Relaxed crystal structures

DyHg6 (P4/mmm), relaxed in r2SCAN:
{"group": "P4/mmm", "cell": {"a": 4.935, "c": 7.127}, "sites": [["Dy", "1a", 0, 0, 0], ["Hg", "1b", 0, 0, 0.5], ["Hg", "1c", 0.5, 0.5, 0], ["Hg", "4i", 0, 0.5, 0.273]]}

ThHg6 (P4/mmm), relaxed in r2SCAN:
{"group": "P4/mmm", "cell": {"a": 4.918, "c": 7.443}, "sites": [["Th", "1a", 0, 0, 0], ["Hg", "1b", 0, 0, 0.5], ["Hg", "1c", 0.5, 0.5, 0], ["Hg", "4i", 0, 0.5, 0.2806]]}

Cd6In (P4/mmm), relaxed in r2SCAN:
{"group": "P4/mmm", "cell": {"a": 4.466, "c": 8.313}, "sites": [["In", "1a", 0, 0, 0], ["Cd", "1b", 0, 0, 0.5], ["Cd", "1c", 0.5, 0.5, 0], ["Cd", "4i", 0, 0.5, 0.273]]}

AcHg6 (P4/mmm), relaxed in r2SCAN:
{"group": "P4/mmm", "cell": {"a": 5.141, "c": 7.481}, "sites": [["Ac", "1a", 0, 0, 0], ["Hg", "1b", 0, 0, 0.5], ["Hg", "1c", 0.5, 0.5, 0], ["Hg", "4i", 0, 0.5, 0.2903]]}

Hg6Tl (P4/mmm), relaxed in r2SCAN:
{"group": "P4/mmm", "cell": {"a": 4.607, "c": 9.441}, "sites": [["Hg", "1a", 0, 0, 0], ["Hg", "1d", 0.5, 0.5, 0.5], ["Hg", "4i", 0, 0.5, 0.2237], ["Tl", "1b", 0, 0, 0.5]]}

HfHg6 (P4/mmm), relaxed in r2SCAN:
{"group": "P4/mmm", "cell": {"a": 4.87, "c": 6.785}, "sites": [["Hf", "1a", 0, 0, 0], ["Hg", "1b", 0, 0, 0.5], ["Hg", "1c", 0.5, 0.5, 0], ["Hg", "4i", 0, 0.5, 0.262]]}

PrHg6 (P4/mmm), relaxed in r2SCAN:
{"group": "P4/mmm", "cell": {"a": 4.992, "c": 7.321}, "sites": [["Pr", "1a", 0, 0, 0], ["Hg", "1b", 0, 0, 0.5], ["Hg", "1c", 0.5, 0.5, 0], ["Hg", "4i", 0, 0.5, 0.2809]]}
